Relaxed structures: InGeI3

Films of InGeI3 with (110) faces were cut to different thicknesses. Each has the bulk's composition, and bare surfaces. Indices refer to the conventional cell of the ordered crystal (Cmcm). The in-plane lattice was held at the bulk's, and all atoms relaxed.

The (110) surface of InGeI3 (Cmcm), 4.1 Å film, relaxed in HSE06 (doubtful: the cell's symmetry or starting geometry may have kept it from a lower structure):
10
Lattice="11.3969 0 0 0 7.7529 0 0 0 15.9968" pbc="T T F"
I 0.483 1.062 6.468
I 5.215 1.062 6.468
I 8.548 6.493 7.035
In 8.548 3.141 7.554
Ge 0 6.452 7.998
Ge 5.698 6.452 7.998
In 2.849 2.011 8.443
I 2.849 6.412 8.962
I 6.182 4.089 9.529
I 10.914 4.089 9.529

The (110) surface of InGeI3 (Cmcm), 4.1 Å film, relaxed in PBEsol (doubtful: the cell's symmetry or starting geometry may have kept it from a lower structure):
10
Lattice="11.1673 0 0 0 7.4513 0 0 0 15.9968" pbc="T T F"
I 0.473 1.113 6.5
I 5.111 1.113 6.5
I 8.375 6.233 7.008
In 8.375 2.925 7.519
Ge 0 6.201 7.998
Ge 5.584 6.201 7.998
In 2.792 2.027 8.478
I 2.792 6.169 8.989
I 6.056 3.838 9.496
I 10.694 3.838 9.496

The (110) surface of InGeI3 (Cmcm), 4.1 Å film, relaxed in r2SCAN (doubtful: the cell's symmetry or starting geometry may have kept it from a lower structure):
10
Lattice="11.395 0 0 0 7.69 0 0 0 15.9968" pbc="T T F"
I 0.53 1.079 6.479
I 5.167 1.079 6.479
I 8.546 6.476 7.016
In 8.546 3.152 7.516
Ge 0 6.4 7.998
Ge 5.697 6.4 7.998
In 2.849 1.957 8.481
I 2.849 6.324 8.981
I 6.228 4.03 9.518
I 10.865 4.03 9.518

The (110) surface of InGeI3 (Cmcm), 8.3 Å film, relaxed in HSE06:
20
Lattice="11.3969 0 0 0 7.7529 0 0 0 20.1301" pbc="T T F"
I 6.147 1.358 6.474
I 10.949 1.358 6.474
In 2.849 2.549 7.137
I 8.548 5.768 7.305
Ge 5.878 6.812 7.939
Ge 11.217 6.812 7.939
I 2.849 7.401 8.284
In 8.548 2.6 8.73
I 0.692 3.834 9.7
I 5.006 3.834 9.7
I 6.391 0.017 10.43
I 10.705 0.017 10.43
In 2.849 1.25 11.4
I 8.548 4.202 11.846
Ge 0.18 4.792 12.191
Ge 5.519 4.792 12.191
I 2.849 5.836 12.825
In 8.548 1.302 12.993
I 0.448 2.493 13.656
I 5.25 2.493 13.656

The (110) surface of InGeI3 (Cmcm), 8.3 Å film, relaxed in PBEsol:
20
Lattice="11.1673 0 0 0 7.4513 0 0 0 20.1301" pbc="T T F"
I 5.996 1.346 6.541
I 10.755 1.346 6.541
In 2.792 2.491 7.227
I 8.375 5.452 7.384
Ge 5.726 6.478 8.024
Ge 11.025 6.478 8.024
I 2.792 7.069 8.408
In 8.375 2.374 8.73
I 0.658 3.676 9.621
I 4.926 3.676 9.621
I 6.241 0.026 10.509
I 10.51 0.026 10.509
In 2.792 1.327 11.4
I 8.375 4.083 11.722
Ge 0.142 4.674 12.106
Ge 5.441 4.674 12.106
I 2.792 5.7 12.746
In 8.375 1.21 12.903
I 0.412 2.355 13.589
I 5.172 2.355 13.589

The (110) surface of InGeI3 (Cmcm), 8.3 Å film, relaxed in r2SCAN:
20
Lattice="11.395 0 0 0 7.69 0 0 0 20.1301" pbc="T T F"
I 6.187 1.407 6.476
I 10.905 1.407 6.476
In 2.849 2.61 7.187
I 8.546 5.692 7.31
Ge 5.891 6.792 7.923
Ge 11.201 6.792 7.923
I 2.849 7.377 8.254
In 8.546 2.575 8.757
I 0.7 3.801 9.69
I 4.997 3.801 9.69
I 6.398 0.019 10.44
I 10.695 0.019 10.44
In 2.849 1.245 11.373
I 8.546 4.133 11.876
Ge 0.194 4.718 12.207
Ge 5.504 4.718 12.207
I 2.849 5.818 12.82
In 8.546 1.21 12.943
I 0.49 2.413 13.654
I 5.208 2.413 13.654

The (110) surface of InGeI3 (Cmcm), 12.4 Å film, relaxed in HSE06:
30
Lattice="11.3969 0 0 0 7.7529 0 0 0 24.2633" pbc="T T F"
I 6.228 1.223 6.474
I 10.868 1.223 6.474
In 2.849 2.785 7.143
I 8.548 5.665 7.385
Ge 5.84 6.711 7.905
Ge 11.256 6.711 7.905
I 2.849 7.53 8.232
In 8.548 2.601 8.794
I 0.64 3.741 9.577
I 5.059 3.741 9.577
I 6.318 7.645 10.471
I 10.777 7.645 10.471
In 2.849 1.538 11.102
I 8.548 4.255 11.837
Ge 0 5.152 12.132
Ge 5.698 5.152 12.132
I 2.849 6.048 12.427
In 8.548 1.012 13.162
I 0.62 2.658 13.792
I 5.079 2.658 13.792
I 6.338 6.562 14.686
I 10.757 6.562 14.686
In 2.849 7.702 15.469
I 8.548 2.773 16.031
Ge 0.141 3.593 16.358
Ge 5.557 3.593 16.358
I 2.849 4.638 16.878
In 8.548 7.518 17.12
I 0.529 1.327 17.789
I 5.169 1.327 17.789

The (110) surface of InGeI3 (Cmcm), 12.4 Å film, relaxed in PBEsol:
30
Lattice="11.1673 0 0 0 7.4513 0 0 0 24.2633" pbc="T T F"
I 6.038 1.266 6.55
I 10.713 1.266 6.55
In 2.792 2.628 7.164
I 8.375 5.428 7.476
Ge 5.706 6.437 8.051
Ge 11.045 6.437 8.051
I 2.792 7.161 8.371
In 8.375 2.391 8.787
I 0.629 3.651 9.556
I 4.954 3.651 9.556
I 6.206 0.011 10.581
I 10.545 0.011 10.581
In 2.792 1.544 11.128
I 8.375 4.033 11.792
Ge 0 4.951 12.132
Ge 5.584 4.951 12.132
I 2.792 5.87 12.471
In 8.375 0.907 13.135
I 0.622 2.44 13.682
I 4.962 2.44 13.682
I 6.213 6.252 14.707
I 10.538 6.252 14.707
In 2.792 0.06 15.476
I 8.375 2.741 15.892
Ge 0.122 3.465 16.213
Ge 5.461 3.465 16.213
I 2.792 4.475 16.787
In 8.375 7.274 17.099
I 0.454 1.185 17.714
I 5.129 1.185 17.714

The (110) surface of InGeI3 (Cmcm), 12.4 Å film, relaxed in r2SCAN:
30
Lattice="11.395 0 0 0 7.69 0 0 0 24.2633" pbc="T T F"
I 6.284 1.263 6.464
I 10.808 1.263 6.464
In 2.849 2.894 7.189
I 8.546 5.585 7.413
Ge 5.852 6.699 7.893
Ge 11.241 6.699 7.893
I 2.849 7.552 8.219
In 8.546 2.543 8.818
I 0.651 3.709 9.57
I 5.047 3.709 9.57
I 6.325 7.608 10.479
I 10.767 7.608 10.479
In 2.849 1.535 11.101
I 8.546 4.218 11.843
Ge 0 5.11 12.132
Ge 5.697 5.11 12.132
I 2.849 6.002 12.42
In 8.546 0.995 13.162
I 0.628 2.612 13.785
I 5.07 2.612 13.785
I 6.348 6.511 14.694
I 10.744 6.511 14.694
In 2.849 7.677 15.445
I 8.546 2.667 16.044
Ge 0.154 3.521 16.37
Ge 5.543 3.521 16.37
I 2.849 4.635 16.85
In 8.546 7.326 17.074
I 0.587 1.267 17.799
I 5.111 1.267 17.799

The (110) surface of InGeI3 (Cmcm), 16.5 Å film, relaxed in HSE06:
40
Lattice="11.3969 0 0 0 7.7529 0 0 0 28.3965" pbc="T T F"
I 6.168 1.327 6.293
I 10.927 1.327 6.293
In 2.849 2.565 6.857
I 8.548 5.735 7.161
Ge 5.874 6.778 7.755
Ge 11.222 6.778 7.755
I 2.849 7.422 8.04
In 8.548 2.565 8.583
I 0.646 3.827 9.453
I 5.052 3.827 9.453
I 6.366 7.728 10.261
I 10.73 7.728 10.261
In 2.849 1.441 10.981
I 8.548 4.212 11.678
Ge 0.081 4.918 11.951
Ge 5.618 4.918 11.951
I 2.849 5.984 12.367
In 8.548 1.31 13.122
I 0.523 2.575 13.459
I 5.175 2.575 13.459
I 6.222 6.427 14.938
I 10.873 6.427 14.938
In 2.849 7.693 15.274
I 8.548 3.019 16.03
Ge 5.779 4.084 16.445
Ge 11.316 4.084 16.445
I 2.849 4.791 16.719
In 8.548 7.561 17.415
I 0.667 1.274 18.135
I 5.031 1.274 18.135
I 6.345 5.176 18.944
I 10.751 5.176 18.944
In 2.849 6.437 19.813
I 8.548 1.581 20.356
Ge 0.175 2.225 20.642
Ge 5.523 2.225 20.642
I 2.849 3.267 21.235
In 8.548 6.437 21.54
I 0.47 7.675 22.104
I 5.228 7.675 22.104

The (110) surface of InGeI3 (Cmcm), 16.5 Å film, relaxed in PBEsol:
40
Lattice="11.1673 0 0 0 7.4513 0 0 0 28.3965" pbc="T T F"
I 6.041 1.306 6.537
I 10.71 1.306 6.537
In 2.792 2.582 7.13
I 8.375 5.43 7.443
Ge 5.722 6.465 8.045
Ge 11.029 6.465 8.045
I 2.792 7.13 8.323
In 8.375 2.375 8.768
I 0.624 3.673 9.54
I 4.96 3.673 9.54
I 6.228 0.015 10.567
I 10.523 0.015 10.567
In 2.792 1.548 11.132
I 8.375 4.036 11.793
Ge 0.029 4.856 12.087
Ge 5.554 4.856 12.087
I 2.792 5.843 12.424
In 8.375 1.065 13.177
I 0.548 2.422 13.605
I 5.035 2.422 13.605
I 6.132 6.231 14.792
I 10.619 6.231 14.792
In 2.792 0.136 15.219
I 8.375 2.809 15.973
Ge 5.613 3.796 16.31
Ge 11.138 3.796 16.31
I 2.792 4.616 16.604
In 8.375 7.105 17.264
I 0.644 1.186 17.83
I 4.94 1.186 17.83
I 6.207 4.98 18.857
I 10.544 4.98 18.857
In 2.792 6.278 19.629
I 8.375 1.522 20.073
Ge 0.139 2.187 20.352
Ge 5.445 2.187 20.352
I 2.792 3.223 20.953
In 8.375 6.071 21.266
I 0.458 7.346 21.86
I 5.126 7.346 21.86

The (110) surface of InGeI3 (Cmcm), 16.5 Å film, relaxed in r2SCAN:
40
Lattice="11.395 0 0 0 7.69 0 0 0 28.3965" pbc="T T F"
I 6.216 1.364 6.315
I 10.877 1.364 6.315
In 2.849 2.634 6.93
I 8.546 5.652 7.207
Ge 5.886 6.755 7.77
Ge 11.207 6.755 7.77
I 2.849 7.412 8.058
In 8.546 2.524 8.635
I 0.665 3.78 9.453
I 5.032 3.78 9.453
I 6.371 7.672 10.3
I 10.721 7.672 10.3
In 2.849 1.428 10.999
I 8.546 4.189 11.716
Ge 0.093 4.857 11.966
Ge 5.604 4.857 11.966
I 2.849 5.949 12.391
In 8.546 1.268 13.108
I 0.538 2.513 13.482
I 5.16 2.513 13.482
I 6.235 6.416 14.915
I 10.857 6.416 14.915
In 2.849 7.661 15.289
I 8.546 2.981 16.006
Ge 5.791 4.073 16.431
Ge 11.302 4.073 16.431
I 2.849 4.74 16.681
In 8.546 7.501 17.397
I 0.674 1.257 18.097
I 5.024 1.257 18.097
I 6.362 5.149 18.944
I 10.73 5.149 18.944
In 2.849 6.405 19.761
I 8.546 1.518 20.339
Ge 0.188 2.174 20.626
Ge 5.509 2.174 20.626
I 2.849 3.278 21.189
In 8.546 6.296 21.467
I 0.518 7.566 22.082
I 5.179 7.566 22.082
